Relaxed structures: Pm-3m MgAg(100) on Cmce Bi2TeO6(010)

5 cells of MgAg(100) on 2 of Bi2TeO6(010), with [02-1] along [10-1]; the film is strained by +3.4% and +3.2% in the plane and −3.9% along its normal. The learned potential PET-MAD placed the film on the substrate, for up to three pairs of terminations. DFT then relaxed up to 6 Å on each side of the interface, with the rest of the substrate held and the rest of the film rigid, and the same atoms of each slab alone.

The interface (20 Ag, 24 Bi, 20 Mg, 72 O and 12 Te atoms), relaxed in r2SCAN+rVV10:
148
Lattice="5.362 5.3732 0 -5.362 5.3732 0 0 0 50.4" pbc="T T F"
O -1.409 1.718 6.585
O -4.091 6.346 6.587
O 1.271 6.346 6.587
O -1.409 7.091 6.585
Bi 0.225 2.377 7.644
Bi -2.455 5.683 7.635
Bi 2.907 5.683 7.635
Bi 0.225 7.751 7.644
O -0.152 0.562 8.909
O -0.152 5.935 8.909
O -2.833 7.492 8.912
O 2.529 7.492 8.912
O -1.135 3.772 10.228
O -3.817 4.286 10.227
O 1.545 4.286 10.227
O -1.135 9.145 10.228
Te 2.643 2.679 10.719
Te -0.037 5.378 10.718
Te 5.325 5.378 10.718
Te 2.643 8.053 10.719
O 1.063 1.587 11.182
O -1.618 6.473 11.185
O 3.744 6.473 11.185
O 1.063 6.96 11.182
O -2.681 3.08 12.555
O 2.681 3.08 12.555
O 0 4.98 12.555
O 0 10.353 12.555
Bi 0 2.739 13.569
Bi -2.681 5.321 13.569
Bi 2.681 5.321 13.569
Bi 0 8.112 13.569
O -4.022 4.03 14.837
O -1.341 4.03 14.837
O 1.341 4.03 14.837
O 4.021 4.03 14.837
O -1.341 1.343 14.875
O 1.341 1.343 14.875
O -1.341 6.717 14.875
O 1.341 6.717 14.875
Bi 0 0.052 16.143
Bi 0 5.425 16.143
Bi -2.681 8.008 16.143
Bi 2.681 8.008 16.143
O 0 2.293 17.157
O -2.681 5.766 17.157
O 2.681 5.766 17.157
O 0 7.667 17.157
O -4.021 4.03 18.538
O -1.341 4.03 18.538
O 1.341 4.03 18.538
O 4.022 4.03 18.538
Te 0 2.687 18.979
Te -2.681 5.373 18.979
Te 2.681 5.373 18.979
Te 0 8.06 18.979
O -1.341 1.343 19.421
O 1.341 1.343 19.421
O -1.341 6.717 19.421
O 1.341 6.717 19.421
O 0 3.08 20.801
O -2.681 4.98 20.801
O 2.681 4.98 20.801
O 0 8.453 20.801
Bi -2.681 2.739 21.815
Bi 2.681 2.739 21.815
Bi 0 5.321 21.815
Bi 0 10.695 21.815
O -1.341 1.343 23.121
O 1.341 1.343 23.121
O -4.022 4.03 23.083
O -1.341 4.03 23.083
O 1.341 4.03 23.083
O 4.021 4.03 23.083
O -1.341 6.717 23.121
O 1.341 6.717 23.121
Bi 0 2.635 24.389
Bi -2.681 5.425 24.389
Bi 2.681 5.425 24.389
Bi 0 8.008 24.389
O 0 0.393 25.403
O 0 5.766 25.403
O -2.681 7.667 25.403
O 2.681 7.667 25.403
O 0.995 9.101 26.608
O 3.749 4.254 26.756
O 0.821 3.606 26.902
O -1.727 4.406 26.961
Te -0.049 5.291 27.191
Te 2.545 8.085 27.21
Te -0.048 10.623 27.222
Te -2.688 8.009 27.262
O 1.647 6.157 27.451
O -0.973 6.899 27.721
O -3.859 6.237 27.783
O -1.192 1.229 28.028
O 0.077 9.811 29.021
O 0.051 4.956 29.15
Bi 2.619 5.53 29.532
Bi -3.338 4.967 29.904
Bi 0.023 2.962 30.135
Bi 0.097 7.289 30.282
O -4.33 6.298 31.2
O 1.617 3.608 31.358
O 1.116 8.965 31.399
O -1.415 3.813 31.465
O 3.495 6.04 31.648
Mg -0.174 10.373 32.13
O 0.642 6.292 32.171
Mg 2.676 7.872 32.25
Mg 1.75 2.052 32.626
Mg 2.083 5.022 32.658
Mg -0.941 5.288 32.732
Ag -3.275 5 34.328
Ag 0.956 7.298 34.446
Ag -1.879 8.393 34.439
Ag 4.491 6.177 34.52
Ag 0.179 3.672 34.584
Mg -2.165 2.877 35.785
Mg 2.213 5.093 35.829
Mg -1.044 6.006 35.822
Mg 1.304 1.722 35.909
Mg 0.103 9.378 35.943
Ag 0.075 3.943 37.455
Ag -3.142 5.017 37.455
Ag 4.365 6.092 37.455
Ag 1.148 7.167 37.455
Ag -2.07 8.241 37.455
Mg 1.148 1.793 39.034
Mg -2.07 2.868 39.034
Mg 2.22 5.017 39.034
Mg -0.997 6.092 39.034
Mg 0.075 9.316 39.034
Ag 0.075 3.945 40.582
Ag -3.143 5.019 40.582
Ag 4.364 6.094 40.582
Ag 1.147 7.168 40.582
Ag -2.07 8.243 40.582
Mg 1.147 1.792 42.192
Mg -2.07 2.867 42.192
Mg 2.219 5.016 42.192
Mg -0.998 6.091 42.192
Mg 0.074 9.315 42.192
Ag 0.074 3.942 43.615
Ag -3.143 5.016 43.615
Ag 4.364 6.091 43.615
Ag 1.147 7.166 43.615
Ag -2.07 8.24 43.615

The strained slab of Pm-3m MgAg(100) alone (20 Ag and 20 Mg atoms), relaxed in r2SCAN+rVV10:
40
Lattice="5.362 5.3732 0 -5.362 5.3732 0 0 0 24" pbc="T T F"
Mg 1.297 1.656 6.542
Mg -1.923 2.73 6.54
Mg 2.367 4.88 6.543
Mg -0.847 5.955 6.541
Mg 0.224 9.182 6.542
Ag 0.22 3.804 8.021
Ag -2.99 4.88 8.021
Ag 4.512 5.957 8.021
Ag 1.295 7.032 8.022
Ag -1.918 8.104 8.021
Mg 1.297 1.657 9.611
Mg -1.922 2.731 9.612
Mg 2.367 4.88 9.611
Mg -0.848 5.955 9.611
Mg 0.224 9.181 9.611
Ag 0.223 3.806 11.239
Ag -2.994 4.881 11.239
Ag 4.513 5.955 11.239
Ag 1.295 7.03 11.239
Ag -1.922 8.104 11.239
Mg 1.295 1.657 12.817
Mg -1.922 2.731 12.817
Mg 2.368 4.881 12.817
Mg -0.85 5.955 12.817
Mg 0.223 9.179 12.817
Ag 0.222 3.808 14.365
Ag -2.995 4.883 14.365
Ag 4.512 5.957 14.365
Ag 1.295 7.032 14.365
Ag -1.923 8.106 14.365
Mg 1.294 1.656 15.976
Mg -1.923 2.73 15.976
Mg 2.367 4.88 15.976
Mg -0.85 5.954 15.976
Mg 0.222 9.178 15.976
Ag 0.222 3.805 17.398
Ag -2.995 4.88 17.398
Ag 4.512 5.954 17.398
Ag 1.294 7.029 17.398
Ag -1.923 8.104 17.398
